Relaxed point defects in Hf2Sc4N5 (C2/m)

Each is one defect in a periodic cell, named by the atoms that it adds and removes. Nearby atoms may have rearranged, and its site needn't be the most stable one. Unless it was free, the lattice is the bulk crystal's, which may come from another functional.

One interstitial H atom (HHf8N20Sc16), relaxed in r2SCAN with the lattice free:
45
Lattice="-4.639 4.8046 5.2229 -9.2781 0 10.4458 11.0766 -9.6091 -0.0449" pbc="T T T"
Sc 9.265 -7.904 1.259
Sc 6.488 -6.497 1.258
N 7.377 -8.04 2.534
N 1.833 -1.57 2.558
N -0.939 -0.001 2.566
Hf 5.648 -4.806 3.762
Sc 2.712 -3.099 3.83
Hf -2.686 -0.001 3.812
Sc -0.05 -1.69 3.856
N 6.433 -6.365 5.147
H 3.669 -4.806 5.156
N 0.905 -3.246 5.165
N -1.869 -1.561 5.179
N -1.869 1.559 5.179
Sc 4.626 -6.512 6.482
Sc -0.919 -3.116 6.49
Sc -3.688 -1.69 6.501
Hf -1.052 -0.001 6.545
Sc -3.688 1.688 6.501
Hf 1.691 -4.806 6.551
N 2.738 -6.376 7.757
N -0.037 -4.806 7.776
N -2.806 -3.236 7.781
N -0.038 -1.571 7.778
N -2.8 -0.001 7.791
N -5.571 1.568 7.799
Hf -1.781 -4.806 9.016
Hf -4.555 -0.001 9.023
Sc 0.85 -6.497 9.054
Sc 0.85 -3.114 9.054
Sc -1.927 -1.708 9.053
Sc -7.458 1.689 9.09
N 1.794 -8.05 10.37
N -0.97 -6.375 10.379
N -0.97 -3.236 10.379
N -3.734 -1.561 10.388
Hf -0.158 -4.806 11.742
Sc -2.79 -3.114 11.704
Sc -5.558 -1.691 11.713
Hf -8.462 -0.001 11.78
N -1.903 -4.806 12.982
N -4.677 -3.235 13.001
N -10.21 3.234 13.022
Sc -9.328 1.688 14.302
Sc -12.097 3.114 14.313
